Relaxed structures: amorphous Ni50B34W10Ta6

A learned potential made each cell by melting and quenching, and DFT then relaxed it at 0 K.

A cell of the glass, with its volume free (34 B, 50 Ni, 6 Ta and 10 W atoms), relaxed in r2SCAN:
100
Lattice="9.9742 0 0 0 9.9742 0 0 0 9.9742" pbc="T T T"
B 4.274 2.553 0.113
B 1.331 8.554 0.192
Ni 2.455 6.816 0.361
Ni 0.951 4.963 0.452
B 4.319 5.72 0.607
Ni 2.22 0.264 0.68
B 8.21 7.944 0.79
Ni 4.198 8.595 0.795
W 9.394 9.869 0.817
Ni 7.184 3.625 0.923
Ni 9.446 2.95 1.001
B 5.915 1.975 1.08
Ni 2.241 2.802 1.07
B 6.157 5.424 1.187
B 0.789 1.503 1.338
Ta 6.546 9.597 1.296
B 2.754 4.919 1.386
Ta 8.559 5.608 1.366
B 7.798 1.735 1.538
Ni 0.21 7.615 1.586
W 4.771 3.809 1.824
W 4.258 0.906 2.174
Ni 6.038 7.125 2.339
Ni 3.746 6.264 2.465
B 0.81 2.797 2.613
Ni 1.384 5.868 2.67
Ta 2.382 8.392 2.706
Ni 8.178 8.416 2.802
B 4.756 8.81 2.758
Ni 1.869 0.955 2.98
B 0.063 9.054 3.024
W 9.233 1.196 3.14
Ni 6.672 2.192 3.178
Ni 2.603 3.853 3.18
Ni 9.133 3.796 3.316
Ni 6.866 4.861 3.282
Ni 9.11 6.223 3.591
B 3.318 2.076 3.841
B 5.112 5.641 3.796
Ni 6.034 9.764 4.053
B 4.971 1.544 4.212
B 0.686 4.777 4.162
Ni 4.966 3.596 4.339
Ni 4.597 7.52 4.289
B 9.432 8.011 4.514
Ta 7.15 7.233 4.757
Ni 0.893 9.475 4.779
W 1.201 2.557 4.882
B 6.978 3.713 5.02
W 3.071 5.401 5.049
B 2.607 7.628 5.015
Ni 8.444 9.719 4.974
Ta 3.481 9.792 5.13
Ni 0.822 6.592 5.169
Ni 8.41 2.388 5.265
Ni 8.84 4.928 5.656
B 5.535 8.658 5.702
B 9.866 1.045 5.782
Ni 6.151 1.876 5.848
Ni 3.63 2.191 5.789
B 0.996 4.501 5.826
Ni 5.748 5.34 5.771
B 4.303 3.931 6.285
B 7.131 9.099 6.298
Ni 4.026 7.615 6.576
Ni 1.668 8.21 6.711
B 7.386 6.028 6.77
W 8.993 7.71 6.799
Ni 1.65 0.866 6.861
Ni 9.937 3.061 7.15
Ni 2.322 3.534 7.132
W 8.309 0.856 7.346
Ni 5.452 9.847 7.305
B 3.738 1.013 7.375
W 7.257 3.741 7.456
Ni 3.897 5.358 7.499
Ni 6.325 7.629 7.46
B 8.694 5.724 7.726
Ta 1.032 5.593 7.775
B 5.938 5.723 7.817
B 6.256 1.649 7.863
Ni 4.739 2.862 7.9
B 2.812 6.976 8.09
Ni 0.303 9.324 8.421
W 3.083 9.185 8.545
B 1.352 7.636 8.68
B 8.77 2.591 8.779
Ni 2.789 1.865 8.878
Ni 7.707 8.999 8.923
B 1.301 3.496 8.995
Ni 4.574 6.962 9.012
Ni 0.448 1.632 9.139
Ni 9.068 4.448 9.122
B 5.557 8.725 9.111
Ni 9.442 7.029 9.328
Ni 5.646 4.644 9.356
Ni 4.98 0.794 9.466
Ni 3.2 4.29 9.484
Ni 7.346 1.5 9.586
Ni 6.741 6.967 9.939

A cell of the glass, with its volume free (34 B, 50 Ni, 6 Ta and 10 W atoms), relaxed in r2SCAN:
100
Lattice="9.9466 0 0 0 9.9466 0 0 0 9.9466" pbc="T T T"
Ni 3.947 1.318 0.52
B 9.261 1.376 0.507
Ni 1.34 2.046 0.543
B 2.212 0.058 0.635
B 6.066 1.446 0.741
Ta 1.412 7.696 0.917
Ni 7.631 2.695 0.988
B 3.77 7.872 1.002
B 9.662 3.026 1.31
Ni 3.338 5.833 1.318
B 9.337 6.41 1.298
Ni 5.271 9.28 1.449
Ni 5.528 3.673 1.478
B 5.6 5.703 1.513
B 9.233 8.209 1.629
B 2.084 4.266 1.655
W 7.208 7.224 1.679
W 7.736 0.113 1.761
Ni 8.592 4.634 1.979
B 2.431 1.202 2.071
W 0.426 0.174 2.257
Ni 3.415 2.862 2.36
Ni 3.023 9.241 2.47
Ni 0.768 5.587 2.589
Ni 5.764 1.586 2.679
B 4.664 4.91 2.758
Ni 1.045 3.11 2.875
B 7.084 3.302 2.877
Ni 8.764 2.278 3.084
B 0.468 7.981 3.06
B 3.925 1.054 3.186
Ta 4.683 7.216 3.199
B 6.465 8.689 3.202
B 8.5 6.309 3.25
Ni 6.6 5.164 3.404
Ni 2.954 4.892 3.542
Ni 2.158 7.2 3.63
Ni 8.522 8.484 3.631
B 4.948 9.583 3.612
B 8.934 0.486 3.95
Ni 4.931 3.362 4.097
Ni 2.21 1.241 4.167
Ni 6.993 0.395 4.281
B 4.736 5.23 4.589
Ta 8.84 4.438 4.68
Ni 9.873 6.839 4.739
Ni 6.979 2.748 4.805
B 0.761 2.895 4.826
Ni 3.328 8.934 4.927
Ni 1.263 4.872 5.004
Ni 7.43 6.771 5.019
Ta 0.739 9.305 5.093
Ni 5.739 8.532 5.292
W 4.811 1.101 5.395
B 5.44 6.551 5.382
Ni 9.127 1.756 5.462
B 1.773 7.033 5.498
Ta 3.005 3.196 5.668
Ni 3.355 5.898 5.945
B 1.159 1.713 6.024
Ni 8.192 9.5 6.081
W 6.137 4.679 6.359
B 8.795 6.481 6.417
B 8.119 3.289 6.535
B 4.184 9.129 6.721
Ni 2.437 0.417 6.795
Ni 0.302 3.477 6.8
Ni 6.781 1.871 6.98
Ni 0.857 5.985 7.032
Ni 2.458 7.938 7.055
Ni 4.957 7.224 7.289
Ni 9.727 8.151 7.309
Ni 7.329 7.243 7.505
Ni 6.041 9.621 7.464
Ni 3.986 4.103 7.691
B 1.959 4.435 7.743
Ni 8.627 4.988 7.686
Ta 9.844 0.908 7.807
Ni 4.29 1.433 7.818
Ni 2.033 2.489 8.037
B 8.073 9.099 8.053
B 7.638 3.272 8.229
B 5.408 5.464 8.338
B 0.955 7.132 8.64
W 3.02 6.169 8.741
Ni 1.425 9.129 8.797
B 2.498 0.884 9.003
W 5.672 2.952 9.04
W 3.936 9.017 9.025
Ni 7.627 1.086 9.125
Ni 9.347 3.05 9.197
B 5.581 0.508 9.32
Ni 8.989 6.946 9.348
Ni 6.823 8.715 9.561
W 7.175 5.109 9.691
Ni 5.269 6.951 9.83
Ni 9.213 9.311 9.811
Ni 3.15 3.74 9.945
B 4.779 4.933 9.903
W 0.784 5.02 9.881

A cell of the glass, with its volume free (34 B, 50 Ni, 6 Ta and 10 W atoms), relaxed in r2SCAN:
100
Lattice="9.9842 0 0 0 9.9842 0 0 0 9.9842" pbc="T T T"
B 3.239 4.21 0.348
W 5.161 5.346 0.252
Ni 9.869 4.927 0.417
B 6.822 9.637 0.419
B 7.826 4.463 0.475
Ni 8.951 8.653 0.489
B 2.686 7.451 0.672
B 3.527 1.344 0.864
Ta 1.445 2.858 1.037
Ni 2.992 9.427 1.005
Ni 6.658 2.96 1.076
Ni 8.142 6.4 1.241
Ni 0.727 7.049 1.246
W 8.26 1.053 1.345
Ni 5.466 0.814 1.666
B 6.265 6.741 1.749
Ni 4.492 7.652 1.792
Ni 8.779 3.414 2.055
W 2.764 5.599 2.085
Ta 4.24 3.151 2.299
B 9.22 7.78 2.286
B 2.433 7.867 2.349
Ni 7.24 8.694 2.253
Ta 0.717 9.723 2.323
B 3.094 1.019 2.422
Ni 6.713 4.809 2.646
B 4.898 5.758 2.589
Ni 0.37 4.975 2.808
B 9.653 1.692 2.999
B 8.437 0.158 3.306
B 1.994 3.865 3.289
Ni 3.054 9.321 3.509
B 8.54 4.729 3.564
Ni 0.928 7.371 3.627
Ta 6.931 2.024 3.671
Ni 8.286 6.752 3.702
Ni 5.994 7.066 3.721
B 9.161 8.623 3.817
W 1.755 1.83 3.963
Ni 4.407 1.234 4.144
B 5.598 4.068 4.16
B 1.751 5.436 4.217
Ni 9.28 3.016 4.449
Ta 3.566 6.97 4.39
Ni 3.611 4.255 4.51
Ni 5.062 9.068 4.834
Ni 9.676 0.411 4.881
Ni 7.456 9.173 4.862
Ni 7.379 4.349 5.107
Ni 9.698 5.47 5.139
Ni 1.412 3.866 5.513
B 1.345 6.589 5.488
B 5.945 0.82 5.593
B 5.963 7.49 5.649
Ni 9.667 7.927 5.605
Ni 5.302 2.848 5.736
Ni 5.417 5.544 5.669
Ta 2.039 9.538 5.696
B 0.343 2.086 5.864
Ni 7.864 1.349 6.159
Ni 7.675 6.676 6.232
B 3.382 3.487 6.327
Ni 2.191 1.902 6.615
Ni 2.939 5.442 6.62
Ni 4.188 0.447 6.67
B 8.587 9.431 6.693
Ni 4.293 7.623 6.77
W 9.099 3.733 7.004
Ni 1.977 7.548 7.041
B 7.065 4.935 7.097
W 6.412 9 7.233
B 0.197 8.723 7.27
Ni 0.128 0.79 7.38
B 1.18 4.703 7.367
B 4.037 2.304 7.492
Ni 0.028 6.308 7.501
Ni 6.034 1.572 7.693
Ni 4.826 4.287 7.653
B 3.315 9.008 7.819
B 7.889 2.174 7.974
Ni 6.042 6.483 7.976
B 4.106 6.101 8.141
Ni 8.527 8.041 8.212
Ni 2.527 3.473 8.45
Ni 8.013 0.384 8.745
B 0.872 2.201 8.705
Ni 6.867 3.722 8.715
W 2.665 0.861 8.846
B 0.563 3.982 8.808
Ni 8.091 5.703 8.857
W 2.114 5.846 9.236
Ni 4.014 7.762 9.232
W 1.24 8.538 9.165
Ni 5.11 9.893 9.243
Ni 9.009 2.811 9.544
B 9.67 6.801 9.514
W 4.679 2.642 9.628
B 6.522 1.357 9.766
Ni 0.268 0.686 9.902
Ni 6.456 7.792 9.953

A cell of the glass, with its volume free (34 B, 50 Ni, 6 Ta and 10 W atoms), relaxed in r2SCAN:
100
Lattice="9.9824 0 0 0 9.9824 0 0 0 9.9824" pbc="T T T"
Ni 6.413 4.786 0.051
B 0.156 6.852 0.057
Ni 2.645 9.571 0.115
B 7.21 2.76 0.196
B 1.09 1.048 0.305
Ni 2.854 2.18 0.309
Ni 8.076 7.166 0.345
B 3.866 4.257 0.44
Ni 1.718 4.451 0.391
W 5.544 8.926 0.369
B 8.133 9.373 0.805
Ni 4.202 6.305 0.852
Ni 5.248 2.698 0.977
Ni 1.884 6.783 1.134
Ni 7.208 1.131 1.53
Ni 9.943 2.989 1.51
B 7.746 5.55 1.461
Ni 9.817 5.555 1.699
Ni 9.917 0.577 1.845
B 2.058 0.733 1.796
B 2.933 5.118 1.937
W 4.392 0.678 2.044
Ni 7.454 3.658 1.994
Ni 6.284 6.845 2.026
Ni 9.893 7.963 2.021
B 6.836 8.962 2.152
B 1.369 4.277 2.336
Ni 4.879 4.555 2.434
W 2.522 8.582 2.616
B 5.121 8.575 2.679
B 5.929 2.285 2.834
Ni 1.777 2.25 3.147
Ni 8.42 9.434 3.186
B 1.15 0.225 3.365
Ni 8.18 5.734 3.422
B 2.841 0.638 3.502
Ni 6.28 0.399 3.687
Ta 3.984 6.687 3.687
Ni 0.071 3.811 3.77
B 6.085 3.785 3.812
B 6.113 5.696 3.787
W 1.073 6.354 3.763
B 8.9 7.556 3.808
Ni 2.594 4.423 3.876
Ta 7.836 2.426 4.181
Ta 4.252 2.215 4.442
W 6.667 7.86 4.376
Ni 0.428 8.677 4.431
Ni 4.261 9.373 4.427
Ni 9.86 1.08 4.624
B 7.87 0.199 4.93
Ni 4.693 4.636 4.977
B 9.015 4.635 5.209
Ni 2.089 0.238 5.322
Ni 7.062 4.906 5.345
Ni 2.53 7.857 5.365
B 9.663 2.936 5.61
B 5.562 6.324 5.633
Ni 9.312 6.636 5.564
Ni 1.605 2.489 5.789
B 2.853 3.956 5.789
Ni 0.958 4.811 6.015
Ni 8.566 8.81 6.154
Ta 6.036 0.235 6.328
Ni 6.109 2.8 6.258
B 8.088 3.435 6.338
B 1.203 6.747 6.334
B 0.344 9.806 6.264
Ni 4.758 8.003 6.402
B 3.456 9.526 6.445
B 4.324 3.635 6.654
Ni 3.759 1.651 6.785
W 3.386 5.889 6.822
W 8.479 1.285 6.864
Ni 6.964 7.215 6.937
Ni 8.584 5.153 7.26
Ni 5.822 5.068 7.457
Ni 1.565 8.436 7.523
Ni 0.012 3.169 7.688
B 9.594 9.529 7.844
Ta 1.55 0.991 7.975
B 5.87 8.545 8.039
W 2.46 3.714 8.07
Ni 7.427 3.169 8.227
Ni 9.233 7.317 8.157
Ni 4.273 9.736 8.198
Ni 1.2 5.992 8.344
B 7.541 6.126 8.567
W 4.903 3.056 8.659
Ni 7.702 9.138 8.669
Ni 3.479 7.412 8.831
Ni 6.33 1.061 9.034
B 4.349 5.379 8.99
Ni 5.829 6.876 9.098
B 1.625 7.75 9.389
W 8.948 1.412 9.503
B 0.849 2.72 9.572
Ta 9.035 4.479 9.649
Ni 0.141 9.046 9.748
B 4.379 0.944 9.764

A cell of the glass, with its volume free (34 B, 50 Ni, 6 Ta and 10 W atoms), relaxed in r2SCAN:
100
Lattice="9.9887 0 0 0 9.9887 0 0 0 9.9887" pbc="T T T"
B 0.61 8.117 0.07
Ni 8.682 7.507 0.304
B 5.662 2.903 0.504
B 3.156 6.023 0.541
W 2.312 9.541 0.518
W 5.305 0.536 0.553
B 7.393 5.924 0.852
Ta 9.176 2.653 1.071
Ni 3.993 4.176 1.227
B 0.6 4.631 1.155
Ni 1.133 6.554 1.199
Ni 7.989 0.004 1.443
W 5.314 6.283 1.38
B 6.946 1.77 1.563
Ni 3.298 1.526 1.691
Ni 1.728 3.23 1.689
Ni 6.968 4.075 1.701
Ni 3.249 7.687 1.73
B 5.283 8.509 1.734
Ni 0.772 1.009 1.915
Ni 8.977 5.422 1.871
Ni 0.039 8.64 2.067
B 4.175 9.739 2.371
Ni 5.375 2.494 2.554
Ta 7.41 7.566 2.677
B 5.01 4.507 2.928
B 9.827 6.811 2.975
Ni 2.326 9.678 3.07
B 1.985 1.878 3.223
B 8.566 4.014 3.216
Ni 1.039 5.09 3.226
W 6.263 0.015 3.263
Ni 7.78 2.236 3.296
Ni 3.428 5.775 3.318
Ni 3.37 3.424 3.518
Ni 1.588 7.461 3.506
Ni 0.141 2.75 3.65
B 5.522 6.061 3.654
Ni 9.099 0.296 3.762
B 0.728 9.256 4.021
Ni 6.581 4.322 4.113
Ta 4.261 8.041 4.077
Ni 8.646 5.709 4.2
Ta 3.979 1.085 4.445
B 6.15 2.016 4.391
Ni 9.395 7.962 4.716
B 7.739 9.16 4.722
B 2.594 4.501 4.965
Ni 1.993 2.459 5.13
B 9.534 1.709 5.232
W 6.637 7.231 5.26
Ni 8.491 3.46 5.423
Ni 2.137 8.804 5.448
Ni 7.583 1.122 5.502
Ni 0.662 4.469 5.533
Ni 2.263 6.397 5.518
B 3.805 3.26 5.719
W 4.637 5.33 5.77
Ni 5.795 9.543 5.795
B 6.909 5.032 5.984
B 2.121 0.672 6.128
Ni 5.832 2.986 6.063
Ni 0.124 9.957 6.106
B 3.789 9.645 6.283
B 0.745 7.55 6.376
W 8.806 6.197 6.572
Ni 8.036 8.824 6.716
Ni 4.219 7.699 6.856
Ni 0.758 2.179 6.95
Ni 3.507 1.734 7.109
B 6.802 0.619 7.232
Ni 2.645 4.096 7.235
B 9.521 4.066 7.166
B 2.963 6.236 7.364
Ni 7.513 4.009 7.55
B 4.613 3.594 7.578
Ni 1.019 5.807 7.617
Ni 6.315 6.377 7.651
Ni 2.366 9.533 7.85
Ni 4.964 9.954 7.94
B 0.481 0.352 8.044
W 8.59 1.684 8.056
Ni 9.983 8.194 8.143
B 0.855 3.716 8.214
B 8.101 7.182 8.35
Ni 6.03 2.176 8.445
Ni 4.137 5.496 8.715
B 3.506 0.833 9.048
Ta 7.25 9.247 9.04
Ni 2.256 7.229 9.138
Ni 3.937 2.815 9.335
Ta 9.092 4.978 9.291
W 1.504 1.889 9.435
B 7.584 3.172 9.444
Ni 6.217 4.633 9.514
B 6.702 6.894 9.55
W 4.669 8.022 9.487
Ni 1.916 4.621 9.676
Ni 9.758 0 9.872
B 7.476 1.404 9.949
